Relaxed structures from a DFT study of Mn on Mo's site at the 1/2⟨111⟩ edge dislocation in Mo (Im-3m)

They can include metastable forms and reference structures, such as a clean host or a free molecule. Learned potentials proposed many of the starting structures, and made any amorphous part.

The defect in the dipole's cell (MnMo608, net moment 2.5 μB), relaxed in PBEsol with the first 430 atoms held:
609
Lattice="39.4671 0 0 0.48 30.9928 -2.5555 0 0 7.6665" pbc="T T T"
Mo 0.737 15.525 -1.279
Mo 19.166 15.548 -1.276
Mo 3.352 15.666 -1.283
Mo 16.553 15.688 -1.271
Mo 5.978 15.79 -1.285
Mo 13.926 15.808 -1.269
Mo 8.623 15.868 -1.281
Mo 11.278 15.875 -1.274
Mo 19.305 20.083 -1.265
Mo 3.249 20.169 -1.292
Mo 16.651 20.191 -1.264
Mo 5.921 20.255 -1.288
Mo 8.605 20.305 -1.281
Mo 11.294 20.31 -1.274
Mo 13.979 20.27 -1.267
Mo 3.116 24.606 -1.279
Mo 16.776 24.633 -1.279
Mo 5.853 24.684 -1.278
Mo 8.585 24.732 -1.278
Mo 11.314 24.739 -1.277
Mo 14.043 24.704 -1.277
Mo 19.711 28.874 -1.284
Mo 2.982 28.958 -1.275
Mo 16.897 29.002 -1.282
Mo 5.782 29.067 -1.276
Mo 8.563 29.141 -1.276
Mo 14.105 29.103 -1.283
Mo 11.332 29.156 -1.281
Mo 7.921 9.15 -0.061
Mo 0.536 0.027 -0.001
Mo 17.433 0.123 -0.001
Mo 3.369 0.162 -0.002
Mo 6.193 0.287 -0.003
Mo 14.602 0.259 -0.001
Mo 8.998 0.365 -0.001
Mo 11.792 0.355 -0.001
Mo 26 4.092 0.002
Mo 28.751 4.053 -0.001
Mo 31.499 4.063 -0.003
Mo 34.255 4.121 -0.004
Mo 23.237 4.174 0.003
Mo 37.024 4.211 -0.005
Mo 0.342 4.321 -0.009
Mo 20.457 4.281 0.006
Mo 3.151 4.448 -0.015
Mo 17.654 4.41 0.012
Mo 6.005 4.602 -0.018
Mo 14.806 4.567 0.015
Mo 11.882 4.737 0
Mo 8.942 4.756 -0.001
Mo 26.061 8.509 -0.007
Mo 28.769 8.474 -0.003
Mo 31.477 8.481 0.001
Mo 34.185 8.527 0.005
Mo 23.36 8.578 -0.009
Mo 36.887 8.604 0.007
Mo 20.668 8.673 -0.008
Mo 39.581 8.703 0.005
Mo 2.783 8.817 0
Mo 17.996 8.785 -0.003
Mo 15.368 8.926 0.015
Mo 5.402 8.957 -0.021
Mo 10.372 9.237 0.008
Mo 28.786 12.909 -0.006
Mo 31.459 12.915 0.003
Mo 26.12 12.958 -0.013
Mo 34.122 12.977 0.009
Mo 23.472 13.054 -0.015
Mo 36.768 13.08 0.011
Mo 20.845 13.179 -0.012
Mo 39.395 13.207 0.009
Mo 2.541 13.349 0.006
Mo 18.233 13.32 -0.008
Mo 5.145 13.5 0.004
Mo 15.631 13.474 -0.004
Mo 7.76 13.626 0.002
Mo 13.021 13.609 -0.001
Mo 10.391 13.67 0
Mo 20.969 17.727 0.007
Mo 39.271 17.75 -0.011
Mo 2.426 17.883 -0.013
Mo 18.353 17.864 0.012
Mo 5.066 17.995 -0.012
Mo 15.719 17.981 0.014
Mo 7.724 18.072 -0.007
Mo 10.396 18.096 0.002
Mo 13.065 18.064 0.01
Mo 2.286 22.367 -0.008
Mo 15.813 22.448 0.007
Mo 18.508 22.36 0.006
Mo 4.986 22.452 -0.007
Mo 7.693 22.509 -0.004
Mo 10.401 22.529 0.001
Mo 13.109 22.507 0.004
Mo 2.124 26.756 0.004
Mo 18.688 26.756 -0.007
Mo 4.898 26.854 0.002
Mo 7.657 26.924 0.001
Mo 10.407 26.95 0
Mo 13.156 26.926 -0.003
Mo 15.914 26.857 -0.004
Mo 21.696 30.924 -0.001
Mo 12.836 9.119 0.058
Mo 4.847 6.682 1.25
Mo 7.726 6.818 1.226
Mo 22.242 2.038 1.281
Mo 36.157 2.006 1.274
Mo 38.969 2.127 1.272
Mo 19.421 2.17 1.283
Mo 2.33 2.26 1.269
Mo 16.58 2.319 1.285
Mo 5.179 2.408 1.269
Mo 8.033 2.543 1.271
Mo 13.721 2.477 1.281
Mo 10.875 2.571 1.279
Mo 25.12 6.316 1.276
Mo 27.85 6.268 1.276
Mo 30.578 6.262 1.276
Mo 33.309 6.298 1.277
Mo 22.385 6.396 1.278
Mo 36.044 6.367 1.277
Mo 19.643 6.496 1.283
Mo 38.785 6.46 1.275
Mo 2.066 6.567 1.267
Mo 16.886 6.612 1.296
Mo 14.068 6.742 1.31
Mo 11.056 6.852 1.3
Mo 27.882 10.699 1.27
Mo 30.571 10.69 1.277
Mo 33.258 10.725 1.284
Mo 22.534 10.842 1.262
Mo 25.2 10.752 1.264
Mo 35.934 10.801 1.29
Mo 38.594 10.906 1.29
Mo 1.764 11.03 1.288
Mo 19.887 10.957 1.265
Mo 17.268 11.093 1.27
Mo 4.369 11.178 1.281
Mo 14.681 11.264 1.281
Mo 6.945 11.353 1.271
Mo 12.107 11.42 1.286
Mo 9.524 11.462 1.274
Mo 22.646 15.356 1.27
Mo 38.463 15.43 1.279
Mo 20.036 15.499 1.276
Mo 1.608 15.573 1.275
Mo 17.425 15.642 1.284
Mo 4.225 15.71 1.271
Mo 6.857 15.822 1.271
Mo 14.804 15.772 1.287
Mo 9.509 15.879 1.276
Mo 12.163 15.86 1.284
Mo 20.184 20.042 1.288
Mo 1.477 20.097 1.264
Mo 4.138 20.201 1.263
Mo 14.872 20.248 1.29
Mo 17.538 20.157 1.291
Mo 6.814 20.276 1.27
Mo 9.502 20.311 1.276
Mo 12.19 20.302 1.284
Mo 4.029 24.635 1.277
Mo 17.689 24.604 1.276
Mo 6.765 24.704 1.276
Mo 9.495 24.739 1.278
Mo 12.223 24.732 1.278
Mo 14.953 24.684 1.278
Mo 1.106 28.876 1.282
Mo 3.917 28.997 1.28
Mo 17.833 28.961 1.272
Mo 6.712 29.097 1.28
Mo 12.255 29.145 1.275
Mo 15.033 29.074 1.272
Mo 9.486 29.154 1.278
Mo 37.95 4.246 2.55
Mo 1.275 4.361 2.545
Mo 4.096 4.495 2.539
Mo 6.971 4.659 2.537
Mo 26.964 8.493 2.55
Mo 21.564 8.639 2.547
Mo 24.26 8.552 2.547
Mo 6.254 9.014 2.521
Mo 8.748 9.203 2.507
Mo 27.007 12.936 2.544
Mo 24.353 13.019 2.54
Mo 21.718 13.135 2.542
Mo 19.102 13.271 2.546
Mo 0.676 17.796 2.544
Mo 3.303 17.923 2.542
Mo 5.95 18.025 2.544
Mo 3.185 22.398 2.547
Mo 5.887 22.475 2.549
Mo 19.617 26.718 2.547
Mo 1.48 0.072 2.554
Mo 18.378 0.075 2.554
Mo 4.312 0.206 2.554
Mo 15.544 0.216 2.554
Mo 7.13 0.321 2.553
Mo 12.727 0.331 2.556
Mo 9.93 0.373 2.554
Mo 24.16 4.143 2.558
Mo 26.917 4.074 2.557
Mo 29.666 4.051 2.554
Mo 32.417 4.078 2.552
Mo 35.176 4.148 2.552
Mo 21.386 4.243 2.561
Mo 18.592 4.365 2.566
Mo 15.761 4.51 2.57
Mo 12.871 4.684 2.567
Mo 9.923 4.78 2.555
Mo 29.671 8.472 2.554
Mo 32.38 8.492 2.558
Mo 35.087 8.55 2.561
Mo 37.787 8.635 2.562
Mo 1.008 8.739 2.56
Mo 18.882 8.746 2.551
Mo 3.665 8.86 2.552
Mo 16.235 8.876 2.562
Mo 13.665 9.045 2.599
Mo 11.18 9.222 2.593
Mo 29.677 12.905 2.552
Mo 32.348 12.93 2.561
Mo 35.006 13.008 2.566
Mo 37.646 13.12 2.566
Mo 0.801 13.253 2.564
Mo 3.409 13.399 2.561
Mo 16.498 13.422 2.551
Mo 6.015 13.547 2.559
Mo 13.892 13.569 2.553
Mo 8.635 13.652 2.557
Mo 11.269 13.661 2.556
Mo 19.227 17.82 2.566
Mo 16.6 17.945 2.569
Mo 13.952 18.041 2.567
Mo 8.614 18.086 2.55
Mo 11.287 18.092 2.56
Mo 19.405 22.326 2.561
Mo 16.712 22.421 2.562
Mo 8.596 22.52 2.553
Mo 11.304 22.526 2.557
Mo 14.012 22.491 2.56
Mo 3.05 26.791 2.558
Mo 16.837 26.826 2.55
Mo 5.819 26.882 2.557
Mo 8.574 26.938 2.556
Mo 11.323 26.948 2.554
Mo 14.074 26.907 2.552
Mo 39.539 30.976 2.555
Mo 23.177 1.997 3.836
Mo 37.092 2.045 3.829
Mo 20.364 2.124 3.837
Mo 0.443 2.17 3.827
Mo 3.277 2.308 3.824
Mo 17.53 2.267 3.84
Mo 14.674 2.425 3.839
Mo 6.132 2.458 3.825
Mo 8.98 2.568 3.826
Mo 11.822 2.555 3.837
Mo 26.031 6.296 3.831
Mo 28.759 6.262 3.831
Mo 31.488 6.269 3.831
Mo 34.22 6.318 3.832
Mo 23.297 6.366 3.832
Mo 36.957 6.397 3.832
Mo 0.233 6.494 3.828
Mo 20.558 6.461 3.835
Mo 2.987 6.605 3.816
Mo 17.809 6.572 3.845
Mo 5.788 6.724 3.801
Mo 8.73 6.847 3.791
Mo 26.093 10.73 3.821
Mo 28.778 10.691 3.827
Mo 31.467 10.697 3.834
Mo 34.152 10.747 3.842
Mo 23.421 10.809 3.817
Mo 36.823 10.834 3.845
Mo 20.767 10.916 3.819
Mo 39.476 10.945 3.845
Mo 18.138 11.045 3.824
Mo 2.636 11.076 3.842
Mo 5.231 11.236 3.833
Mo 15.54 11.203 3.832
Mo 7.805 11.399 3.826
Mo 12.967 11.376 3.841
Mo 10.387 11.468 3.835
Mo 23.518 15.311 3.824
Mo 36.719 15.337 3.837
Mo 20.905 15.451 3.829
Mo 39.334 15.478 3.833
Mo 2.48 15.62 3.828
Mo 18.296 15.595 3.837
Mo 15.679 15.732 3.841
Mo 5.101 15.752 3.825
Mo 7.739 15.848 3.828
Mo 13.045 15.837 3.841
Mo 10.394 15.881 3.835
Mo 2.362 20.134 3.819
Mo 18.423 20.121 3.846
Mo 5.028 20.23 3.821
Mo 15.762 20.221 3.846
Mo 7.709 20.293 3.827
Mo 10.398 20.313 3.834
Mo 13.085 20.288 3.841
Mo 2.202 24.575 3.833
Mo 18.602 24.572 3.83
Mo 4.942 24.661 3.832
Mo 7.675 24.72 3.832
Mo 10.405 24.741 3.833
Mo 13.133 24.72 3.833
Mo 15.864 24.66 3.832
Mo 2.045 28.918 3.836
Mo 18.771 28.919 3.827
Mo 4.851 29.034 3.835
Mo 15.964 29.04 3.828
Mo 7.638 29.122 3.835
Mo 13.179 29.128 3.829
Mo 10.409 29.159 3.832
Mo 15.018 6.695 3.86
Mo 12.106 6.833 3.881
Mo 19.324 0.027 5.11
Mo 2.425 0.117 5.11
Mo 5.254 0.248 5.109
Mo 16.488 0.17 5.109
Mo 8.065 0.348 5.109
Mo 13.663 0.298 5.111
Mo 10.86 0.369 5.109
Mo 25.081 4.116 5.113
Mo 27.834 4.061 5.111
Mo 30.582 4.054 5.108
Mo 33.335 4.097 5.107
Mo 22.313 4.207 5.115
Mo 36.099 4.179 5.106
Mo 19.526 4.322 5.119
Mo 38.878 4.283 5.103
Mo 2.211 4.403 5.099
Mo 5.047 4.546 5.093
Mo 16.71 4.458 5.126
Mo 13.843 4.626 5.127
Mo 7.948 4.712 5.099
Mo 10.895 4.772 5.108
Mo 25.16 8.528 5.103
Mo 27.866 8.482 5.106
Mo 30.574 8.474 5.11
Mo 33.283 8.508 5.114
Mo 22.462 8.607 5.102
Mo 35.988 8.576 5.117
Mo 19.774 8.708 5.104
Mo 38.685 8.668 5.117
Mo 1.898 8.776 5.114
Mo 17.114 8.829 5.112
Mo 4.54 8.907 5.101
Mo 14.512 8.981 5.139
Mo 7.095 9.082 5.061
Mo 9.574 9.234 5.087
Mo 27.895 12.919 5.101
Mo 30.568 12.907 5.111
Mo 25.235 12.986 5.096
Mo 33.236 12.951 5.118
Mo 35.888 13.042 5.121
Mo 22.594 13.093 5.096
Mo 19.972 13.224 5.099
Mo 38.521 13.163 5.121
Mo 1.672 13.3 5.119
Mo 4.277 13.45 5.115
Mo 17.365 13.37 5.104
Mo 14.762 13.523 5.107
Mo 6.886 13.59 5.114
Mo 12.146 13.64 5.111
Mo 9.513 13.667 5.112
Mo 1.55 17.84 5.099
Mo 20.099 17.774 5.12
Mo 17.478 17.906 5.124
Mo 4.184 17.96 5.098
Mo 14.837 18.013 5.123
Mo 6.836 18.051 5.101
Mo 9.504 18.094 5.109
Mo 12.177 18.081 5.118
Mo 4.085 22.426 5.103
Mo 17.611 22.392 5.118
Mo 6.79 22.494 5.105
Mo 9.499 22.527 5.11
Mo 12.207 22.519 5.113
Mo 14.913 22.471 5.117
Mo 3.974 26.824 5.113
Mo 17.761 26.792 5.105
Mo 6.739 26.905 5.112
Mo 9.491 26.947 5.111
Mo 12.239 26.94 5.108
Mo 14.993 26.884 5.107
Mo 20.75 30.972 5.11
Mo 12.011 9.179 5.168
Mo 6.746 6.771 6.35
Mo 21.304 2.08 6.392
Mo 38.03 2.085 6.383
Mo 1.385 2.214 6.382
Mo 18.477 2.218 6.394
Mo 4.227 2.357 6.38
Mo 15.628 2.372 6.396
Mo 7.084 2.505 6.384
Mo 12.77 2.521 6.391
Mo 9.927 2.575 6.386
Mo 24.209 6.34 6.387
Mo 26.94 6.28 6.386
Mo 29.668 6.26 6.387
Mo 32.398 6.281 6.387
Mo 35.132 6.341 6.387
Mo 21.472 6.427 6.389
Mo 37.871 6.428 6.387
Mo 1.149 6.53 6.381
Mo 18.727 6.533 6.397
Mo 3.913 6.644 6.367
Mo 15.956 6.653 6.412
Mo 13.098 6.794 6.433
Mo 9.837 6.851 6.375
Mo 26.987 10.712 6.378
Mo 29.674 10.688 6.385
Mo 32.363 10.709 6.392
Mo 24.31 10.779 6.374
Mo 35.044 10.772 6.399
Mo 21.649 10.878 6.373
Mo 37.71 10.868 6.401
Mo 0.888 10.987 6.401
Mo 19.011 11 6.377
Mo 3.505 11.125 6.396
Mo 16.403 11.146 6.383
Mo 6.089 11.297 6.385
Mo 13.826 11.325 6.396
Mo 8.665 11.438 6.381
Mo 11.248 11.452 6.396
Mo 21.775 15.403 6.383
Mo 37.592 15.383 6.391
Mo 29.69 19.549 -1.285
Mo 27.109 19.629 -1.288
Mo 32.263 19.611 -1.272
Mo 24.533 19.797 -1.279
Mo 34.843 19.762 -1.276
Mo 37.438 19.925 -1.287
Mo 21.935 19.952 -1.27
Mo 0.597 20.057 -1.291
Mo 27.97 24.168 -1.346
Mo 25.055 24.304 -1.309
Mo 22.265 24.426 -1.295
Mo 37.086 24.396 -1.262
Mo 19.515 24.538 -1.283
Mo 39.839 24.509 -1.274
Mo 28.25 28.441 -1.288
Mo 31.094 28.428 -1.272
Mo 33.933 28.533 -1.275
Mo 25.399 28.575 -1.287
Mo 22.545 28.732 -1.287
Mo 36.794 28.692 -1.271
Mo 39.63 28.832 -1.273
Mo 31.34 24.145 -1.233
Mo 34.281 24.273 -1.242
Mo 28.805 17.348 -0.001
Mo 26.183 17.435 0.002
Mo 31.435 17.356 -0.002
Mo 34.055 17.457 -0.005
Mo 23.575 17.577 0.002
Mo 36.663 17.602 -0.006
Mo 28.894 21.783 -0.042
Mo 26.407 21.956 -0.046
Mo 33.823 21.984 0.038
Mo 23.837 22.122 -0.01
Mo 36.41 22.14 0.005
Mo 21.19 22.252 0.002
Mo 39.066 22.263 -0.005
Mo 30.147 26.211 -0.005
Mo 27.198 26.313 -0.02
Mo 33.095 26.331 0.016
Mo 24.311 26.49 -0.019
Mo 35.974 26.504 0.015
Mo 21.482 26.634 -0.013
Mo 38.798 26.641 0.009
Mo 30.144 30.621 -0.002
Mo 27.347 30.669 -0.003
Mo 32.942 30.676 0
Mo 24.531 30.783 -0.001
Mo 35.76 30.794 -0.001
Mo 38.593 30.93 -0.001
Mo 31.331 21.797 0.052
Mo 28.992 24.147 1.237
Mo 26.004 24.257 1.236
Mo 30.587 1.846 1.275
Mo 25.041 1.926 1.28
Mo 27.82 1.854 1.279
Mo 33.361 1.902 1.274
Mo 27.911 15.143 1.271
Mo 30.563 15.127 1.277
Mo 25.27 15.229 1.267
Mo 33.213 15.182 1.283
Mo 35.845 15.293 1.283
Mo 27.973 19.593 1.27
Mo 30.547 19.555 1.286
Mo 25.393 19.736 1.271
Mo 33.127 19.651 1.285
Mo 35.704 19.822 1.274
Mo 22.804 19.904 1.283
Mo 38.31 19.972 1.266
Mo 32.328 24.181 1.344
Mo 35.223 24.317 1.304
Mo 23.186 24.385 1.256
Mo 38.005 24.435 1.289
Mo 1.288 24.542 1.279
Mo 20.431 24.503 1.27
Mo 29.195 28.424 1.268
Mo 26.356 28.519 1.271
Mo 32.039 28.451 1.283
Mo 34.89 28.589 1.284
Mo 23.494 28.681 1.268
Mo 37.741 28.741 1.284
Mo 20.654 28.828 1.27
Mo 37.531 17.652 2.548
Mo 27.236 21.885 2.492
Mo 24.703 22.071 2.537
Mo 0.492 22.3 2.549
Mo 31.127 26.246 2.546
Mo 25.266 26.432 2.535
Mo 22.421 26.588 2.54
Mo 29.682 17.341 2.555
Mo 27.055 17.398 2.556
Mo 32.31 17.381 2.553
Mo 24.443 17.525 2.557
Mo 34.926 17.502 2.55
Mo 21.839 17.679 2.561
Mo 29.699 21.837 2.563
Mo 32.158 21.85 2.617
Mo 34.675 22.039 2.579
Mo 22.076 22.213 2.555
Mo 37.291 22.185 2.555
Mo 28.2 26.255 2.555
Mo 34.062 26.393 2.574
Mo 36.92 26.552 2.569
Mo 39.731 26.681 2.562
Mo 28.282 30.644 2.553
Mo 31.074 30.63 2.554
Mo 25.472 30.739 2.553
Mo 33.878 30.71 2.556
Mo 36.704 30.839 2.554
Mo 22.642 30.876 2.555
Mo 28.743 1.843 3.833
Mo 25.97 1.895 3.835
Mo 31.51 1.858 3.829
Mo 34.291 1.933 3.83
Mo 28.795 15.129 3.828
Mo 31.447 15.137 3.835
Mo 26.147 15.195 3.824
Mo 34.092 15.214 3.839
Mo 28.831 19.571 3.823
Mo 31.406 19.584 3.842
Mo 26.249 19.675 3.824
Mo 33.986 19.7 3.838
Mo 23.671 19.852 3.835
Mo 36.569 19.875 3.827
Mo 21.061 19.998 3.842
Mo 39.185 20.016 3.821
Mo 26.973 24.204 3.779
Mn 30.194 24.179 3.827
Mo 24.121 24.346 3.805
Mo 21.346 24.465 3.823
Mo 38.925 24.472 3.839
Mo 30.145 28.418 3.832
Mo 27.304 28.477 3.823
Mo 32.986 28.49 3.84
Mo 24.446 28.627 3.823
Mo 35.843 28.641 3.84
Mo 21.597 28.781 3.825
Mo 38.687 28.787 3.839
Mo 33.321 24.221 3.879
Mo 36.154 24.358 3.856
Mo 30.559 17.343 5.108
Mo 27.929 17.367 5.11
Mo 33.183 17.416 5.107
Mo 25.312 17.478 5.113
Mo 22.708 17.628 5.115
Mo 35.795 17.55 5.106
Mo 38.401 17.702 5.102
Mo 28.066 21.821 5.056
Mo 30.517 21.838 5.118
Mo 25.562 22.017 5.079
Mo 35.541 22.09 5.123
Mo 22.96 22.17 5.107
Mo 38.177 22.226 5.107
Mo 1.388 22.334 5.104
Mo 20.299 22.29 5.115
Mo 29.171 26.233 5.114
Mo 32.098 26.267 5.109
Mo 26.228 26.374 5.088
Mo 35.022 26.449 5.128
Mo 23.364 26.541 5.093
Mo 37.86 26.597 5.122
Mo 1.195 26.72 5.116
Mo 20.548 26.677 5.1
Mo 29.214 30.626 5.108
Mo 32.007 30.65 5.11
Mo 26.412 30.7 5.108
Mo 23.586 30.829 5.11
Mo 34.819 30.751 5.111
Mo 37.648 30.884 5.11
Mo 32.992 21.911 5.17
Mo 29.665 1.841 6.387
Mo 26.896 1.871 6.391
Mo 32.435 1.877 6.384
Mo 24.111 1.96 6.391
Mo 35.222 1.967 6.385
Mo 29.679 15.124 6.386
Mo 27.028 15.166 6.38
Mo 32.331 15.155 6.392
Mo 24.394 15.268 6.379
Mo 34.97 15.251 6.395
